Relaxed surfaces of Ru9Zn7Sb8 (Fm-3m)

Miller indices refer to the conventional cell with roughly a = 11.9 Å. A slab's termination, or an adsorbate's site, needn't be the most stable one. Unless it was free, the lattice is the bulk crystal's, which may come from another functional.

A (311) slab (18 Ru, 16 Sb and 14 Zn atoms), relaxed in RPBE with the first 19 atoms held:
48
Lattice="8.5484 0 0 -4.2742 14.1759 0 0 0 21.2602" pbc="T T F"
Ru 2.164 7.08 9.056
Ru 6.384 7.08 9.056
Sb 1.935 4.328 9.408
Sb 6.613 4.328 9.408
Sb 4.274 11.598 9.494
Sb 0 11.477 9.752
Ru 4.274 8.989 9.955
Zn 0 6.444 10.405
Zn 4.274 6.444 10.405
Zn -2.137 13.532 10.405
Zn 2.137 13.532 10.405
Ru 4.274 3.899 10.855
Sb 0 1.411 11.058
Sb 4.274 1.289 11.316
Sb -1.935 8.559 11.403
Sb 1.935 8.559 11.403
Ru 2.164 5.807 11.755
Ru 6.384 5.807 11.755
Ru 4.274 12.903 11.801
Ru 0 10.544 7.373
Sb 4.274 7.565 7.504
Sb 0 7.919 7.789
Sb 1.889 0.69 7.927
Sb 6.659 0.69 7.927
Ru -2.016 12.222 8.195
Ru 2.016 12.222 8.195
Ru 4.274 5.051 8.323
Zn -2.228 9.648 8.438
Zn 2.228 9.649 8.438
Zn 4.274 2.494 8.483
Ru 0 2.453 8.745
Ru 4.274 0.004 8.934
Ru 0 10.429 12.079
Zn 4.274 10.383 12.341
Zn 2.268 3.189 12.426
Zn 6.28 3.189 12.426
Ru 4.274 7.79 12.605
Ru 2.016 0.618 12.736
Ru 6.532 0.618 12.736
Sb -1.862 12.16 12.89
Sb 1.862 12.16 12.89
Sb 0 4.976 13.081
Sb 4.274 5.056 13.366
Ru 0 2.379 13.453
Zn 4.274 0.699 14.049
Zn 2.286 7.205 14.016
Zn 6.263 7.205 14.016
Zn 4.274 14.106 14.285

A (311) slab (18 Ru, 16 Sb and 14 Zn atoms), relaxed in RPBE with the first 24 atoms held:
48
Lattice="8.5484 0 0 -4.2742 14.1759 0 0 0 21.2602" pbc="T T F"
Ru 0 10.544 6.123
Sb 4.274 7.565 6.254
Sb 0 7.919 6.539
Sb 1.889 0.69 6.677
Sb 6.659 0.69 6.677
Ru -2.016 12.222 6.945
Ru 2.016 12.222 6.945
Ru 4.274 5.051 7.073
Zn 4.274 2.494 7.233
Zn -2.228 9.648 7.188
Zn 2.228 9.649 7.188
Ru 0 2.453 7.495
Ru 4.274 0.004 7.684
Ru 2.164 7.08 7.805
Ru 6.384 7.08 7.805
Sb 1.935 4.328 8.158
Sb 6.613 4.328 8.158
Sb 4.274 11.598 8.244
Sb 0 11.477 8.502
Ru 4.274 8.989 8.705
Zn 0 6.444 9.155
Zn 4.274 6.444 9.155
Zn -2.137 13.532 9.155
Zn 2.137 13.532 9.155
Ru 4.274 3.87 9.623
Sb 0 1.335 9.78
Sb 4.274 1.242 10.032
Sb -1.928 8.591 10.066
Sb 1.928 8.591 10.065
Ru 2.122 5.765 10.527
Ru 6.427 5.765 10.526
Ru 4.274 12.803 10.61
Ru 0 10.411 10.816
Zn 4.274 10.33 11.133
Zn 2.269 3.149 11.17
Zn 6.28 3.149 11.17
Ru 4.274 7.774 11.316
Ru 2.013 0.582 11.481
Ru 6.535 0.583 11.481
Sb -1.851 12.13 11.643
Sb 1.851 12.13 11.643
Sb 0 4.903 11.843
Sb 4.274 5.053 12.108
Ru 0 2.306 12.188
Zn 2.265 7.248 12.709
Zn 6.284 7.248 12.709
Zn 4.274 0.704 12.779
Zn 4.274 14.052 13.045

A (311) slab (18 Ru, 16 Sb and 14 Zn atoms), relaxed in RPBE with the first 24 atoms held:
48
Lattice="8.5484 0 0 -4.2742 14.1759 0 0 0 21.2602" pbc="T T F"
Zn 4.274 14.106 5.725
Zn 4.274 0.699 5.961
Zn 2.286 7.205 5.994
Zn 6.263 7.205 5.994
Ru 0 2.379 6.557
Sb 4.274 5.056 6.644
Sb 0 4.976 6.929
Sb -1.862 12.16 7.12
Sb 1.862 12.16 7.12
Ru 2.016 0.618 7.274
Ru 6.532 0.618 7.274
Ru 4.274 7.79 7.405
Zn 2.268 3.189 7.584
Zn 6.28 3.189 7.585
Zn 4.274 10.383 7.669
Ru 0 10.429 7.931
Ru 4.274 12.903 8.209
Ru 2.164 5.807 8.255
Ru 6.384 5.807 8.255
Sb -1.935 8.559 8.608
Sb 1.935 8.559 8.608
Sb 4.274 1.289 8.694
Sb 0 1.411 8.952
Ru 4.274 3.899 9.155
Zn 0 6.403 9.577
Zn 4.274 6.483 9.588
Zn -2.143 13.621 9.602
Zn 2.143 13.621 9.602
Ru 4.274 9.047 10.089
Sb 0 11.594 10.191
Sb 1.927 4.356 10.63
Sb 6.622 4.356 10.63
Sb 4.274 11.692 10.578
Ru -2.095 7.118 10.921
Ru 2.095 7.118 10.921
Ru 4.274 0.053 11.076
Ru 0 2.473 11.263
Zn 4.274 2.536 11.542
Zn -2.186 9.709 11.504
Zn 2.186 9.709 11.504
Ru 4.274 5.093 11.663
Ru -1.992 12.283 11.809
Ru 1.992 12.283 11.809
Sb 1.891 0.739 12.113
Sb 6.658 0.739 12.112
Sb 0 8.005 12.242
Sb 4.274 7.61 12.429
Ru 0 10.648 12.602

A (311) slab with H added as an adsorbate (1 H, 18 Ru, 16 Sb and 14 Zn atoms), relaxed in RPBE with the first 24 atoms held:
49
Lattice="8.5484 0 0 -4.2742 14.1759 0 0 0 21.2602" pbc="T T F"
Zn 4.274 14.106 5.725
Zn 4.274 0.699 5.961
Zn 2.286 7.205 5.994
Zn 6.263 7.205 5.994
Ru 0 2.379 6.557
Sb 4.274 5.056 6.644
Sb 0 4.976 6.929
Sb -1.862 12.16 7.12
Sb 1.862 12.16 7.12
Ru 2.016 0.618 7.274
Ru 6.532 0.618 7.274
Ru 4.274 7.79 7.405
Zn 2.268 3.189 7.584
Zn 6.28 3.189 7.585
Zn 4.274 10.383 7.669
Ru 0 10.429 7.931
Ru 4.274 12.903 8.209
Ru 2.164 5.807 8.255
Ru 6.384 5.807 8.255
Sb -1.935 8.559 8.608
Sb 1.935 8.559 8.608
Sb 4.274 1.289 8.694
Sb 0 1.411 8.952
Ru 4.274 3.899 9.155
Zn 0.004 6.401 9.576
Zn 4.284 6.475 9.584
Zn -2.14 13.589 9.588
Zn 2.129 13.601 9.599
Ru 4.287 9.029 10.062
Sb -0.014 11.573 10.213
Sb 1.933 4.349 10.628
Sb 6.617 4.357 10.62
Sb 4.257 11.669 10.584
Ru -2.087 7.121 10.915
Ru 2.117 7.099 10.902
Ru 4.253 0.062 11.072
Ru -0.011 2.476 11.268
Zn 4.282 2.545 11.539
Zn -2.214 9.715 11.535
Zn 2.27 9.696 11.609
Ru 4.28 5.102 11.676
Ru 1.982 12.273 11.811
Ru -2.039 12.317 11.866
Sb 1.866 0.746 12.078
Sb 6.636 0.735 12.101
Sb 0.032 7.996 12.208
Sb 4.286 7.626 12.441
Ru 0.013 10.619 12.588
H -1.612 11.131 13.2

A (311) slab with H added as an adsorbate (1 H, 18 Ru, 16 Sb and 14 Zn atoms), relaxed in RPBE with the first 24 atoms held:
49
Lattice="8.5484 0 0 -4.2742 14.1759 0 0 0 21.2602" pbc="T T F"
Ru 0 10.544 6.123
Sb 4.274 7.565 6.254
Sb 0 7.919 6.539
Sb 1.889 0.69 6.677
Sb 6.659 0.69 6.677
Ru -2.016 12.222 6.945
Ru 2.016 12.222 6.945
Ru 4.274 5.051 7.073
Zn 4.274 2.494 7.233
Zn -2.228 9.648 7.188
Zn 2.228 9.649 7.188
Ru 0 2.453 7.495
Ru 4.274 0.004 7.684
Ru 2.164 7.08 7.805
Ru 6.384 7.08 7.805
Sb 1.935 4.328 8.158
Sb 6.613 4.328 8.158
Sb 4.274 11.598 8.244
Sb 0 11.477 8.502
Ru 4.274 8.989 8.705
Zn 0 6.444 9.155
Zn 4.274 6.444 9.155
Zn -2.137 13.532 9.155
Zn 2.137 13.532 9.155
Ru 4.268 3.869 9.624
Sb 0.024 1.329 9.784
Sb 4.269 1.253 10.055
Sb -1.932 8.588 10.063
Sb 1.932 8.585 10.066
Ru 2.128 5.779 10.515
Ru 6.432 5.773 10.518
Ru 4.255 12.811 10.613
Ru -0.007 10.391 10.801
Zn 6.32 3.169 11.046
Zn 4.273 10.324 11.128
Zn 2.273 3.145 11.213
Ru 4.28 7.77 11.323
Ru 2.03 0.554 11.461
Ru 6.488 0.55 11.559
Sb -1.873 12.086 11.645
Sb 1.859 12.081 11.636
Sb 0.014 4.93 11.84
Sb 4.283 5.047 12.102
Ru -0.02 2.332 12.159
H 6.725 1.968 12.629
Zn 4.229 0.236 12.728
Zn 2.276 7.241 12.719
Zn 6.293 7.248 12.713
Zn -4.233 14.059 13.021

A (311) slab with H added as an adsorbate (1 H, 18 Ru, 16 Sb and 14 Zn atoms), relaxed in RPBE with the first 24 atoms held:
49
Lattice="8.5484 0 0 -4.2742 14.1759 0 0 0 21.2602" pbc="T T F"
Ru 0 10.544 6.123
Sb 4.274 7.565 6.254
Sb 0 7.919 6.539
Sb 1.889 0.69 6.677
Sb 6.659 0.69 6.677
Ru -2.016 12.222 6.945
Ru 2.016 12.222 6.945
Ru 4.274 5.051 7.073
Zn 4.274 2.494 7.233
Zn -2.228 9.648 7.188
Zn 2.228 9.649 7.188
Ru 0 2.453 7.495
Ru 4.274 0.004 7.684
Ru 2.164 7.08 7.805
Ru 6.384 7.08 7.805
Sb 1.935 4.328 8.158
Sb 6.613 4.328 8.158
Sb 4.274 11.598 8.244
Sb 0 11.477 8.502
Ru 4.274 8.989 8.705
Zn 0 6.444 9.155
Zn 4.274 6.444 9.155
Zn -2.137 13.532 9.155
Zn 2.137 13.532 9.155
Ru 4.275 3.866 9.627
Sb 0 1.341 9.782
Sb 4.274 1.243 10.018
Sb -1.935 8.583 10.059
Sb 1.935 8.583 10.059
Ru 2.134 5.779 10.498
Ru 6.414 5.781 10.499
Ru 4.274 12.8 10.605
Ru 0 10.408 10.814
Zn 4.276 10.347 11.125
Zn 2.264 3.158 11.167
Zn 6.285 3.16 11.166
Ru 2.012 0.59 11.474
Ru 6.536 0.59 11.473
Ru 4.271 7.797 11.504
Sb -1.851 12.134 11.642
Sb 1.851 12.134 11.642
Sb 0 4.945 11.867
Sb 4.274 5.059 12.091
Ru 0 2.333 12.186
H 4.263 9.135 12.523
Zn -2.162 7.202 12.697
Zn 2.156 7.198 12.697
Zn 4.274 0.736 12.773
Zn 4.274 14.076 13.034

A (311) slab with S added as an adsorbate (18 Ru, 1 S, 16 Sb and 14 Zn atoms), relaxed in RPBE with the first 24 atoms held:
49
Lattice="8.5484 0 0 -4.2742 14.1759 0 0 0 21.2602" pbc="T T F"
Zn 4.274 14.106 5.725
Zn 4.274 0.699 5.961
Zn 2.286 7.205 5.994
Zn 6.263 7.205 5.994
Ru 0 2.379 6.557
Sb 4.274 5.056 6.644
Sb 0 4.976 6.929
Sb -1.862 12.16 7.12
Sb 1.862 12.16 7.12
Ru 2.016 0.618 7.274
Ru 6.532 0.618 7.274
Ru 4.274 7.79 7.405
Zn 2.268 3.189 7.584
Zn 6.28 3.189 7.585
Zn 4.274 10.383 7.669
Ru 0 10.429 7.931
Ru 4.274 12.903 8.209
Ru 2.164 5.807 8.255
Ru 6.384 5.807 8.255
Sb -1.935 8.559 8.608
Sb 1.935 8.559 8.608
Sb 4.274 1.289 8.694
Sb 0 1.411 8.952
Ru 4.274 3.899 9.155
Zn -0.008 6.404 9.574
Zn 4.258 6.479 9.58
Zn -2.127 13.599 9.604
Zn 2.127 13.56 9.575
Ru 4.249 9.041 10.063
Sb 0.04 11.562 10.243
Sb 6.616 4.342 10.628
Sb 1.933 4.358 10.618
Sb 4.307 11.695 10.609
Ru 2.09 7.117 10.919
Ru 6.406 7.083 10.896
Ru 4.313 0.057 11.064
Ru 0.028 2.484 11.261
Zn 4.236 2.539 11.536
Zn 2.208 9.696 11.509
Zn -2.257 9.685 11.575
Ru 4.27 5.103 11.668
Ru -1.946 12.265 11.81
Sb 6.703 0.765 12.045
Ru 2.065 12.34 11.956
Sb 1.928 0.719 12.129
Sb -0.049 7.923 12.206
Sb 4.258 7.633 12.451
Ru -0.008 10.536 12.636
S 1.716 11.244 13.872

A (311) slab with S added as an adsorbate (18 Ru, 1 S, 16 Sb and 14 Zn atoms), relaxed in RPBE with the first 24 atoms held:
49
Lattice="8.5484 0 0 -4.2742 14.1759 0 0 0 21.2602" pbc="T T F"
Ru 0 10.544 6.123
Sb 4.274 7.565 6.254
Sb 0 7.919 6.539
Sb 1.889 0.69 6.677
Sb 6.659 0.69 6.677
Ru -2.016 12.222 6.945
Ru 2.016 12.222 6.945
Ru 4.274 5.051 7.073
Zn 4.274 2.494 7.233
Zn -2.228 9.648 7.188
Zn 2.228 9.649 7.188
Ru 0 2.453 7.495
Ru 4.274 0.004 7.684
Ru 2.164 7.08 7.805
Ru 6.384 7.08 7.805
Sb 1.935 4.328 8.158
Sb 6.613 4.328 8.158
Sb 4.274 11.598 8.244
Sb 0 11.477 8.502
Ru 4.274 8.989 8.705
Zn 0 6.444 9.155
Zn 4.274 6.444 9.155
Zn -2.137 13.532 9.155
Zn 2.137 13.532 9.155
Ru 4.274 3.902 9.636
Sb -0.001 1.347 9.785
Sb 4.273 1.275 10.014
Sb -1.97 8.595 10.019
Sb 1.97 8.596 10.019
Ru 2.123 5.804 10.524
Ru 6.424 5.804 10.524
Ru 4.274 12.754 10.639
Ru 0 10.306 11.015
Zn 2.307 3.182 11.223
Zn 6.242 3.183 11.224
Zn 4.274 10.276 11.239
Ru 4.274 7.726 11.324
Ru 2.028 0.577 11.463
Ru 6.519 0.577 11.462
Sb -1.854 12.15 11.64
Sb 1.854 12.15 11.639
Sb 0 4.922 11.802
Ru 0 2.33 12.169
Sb 4.274 5.177 12.178
Zn -1.903 7.609 12.607
Zn 1.903 7.609 12.607
Zn 4.273 0.734 12.772
Zn 4.273 14.077 13.024
S 0 8.925 13.086
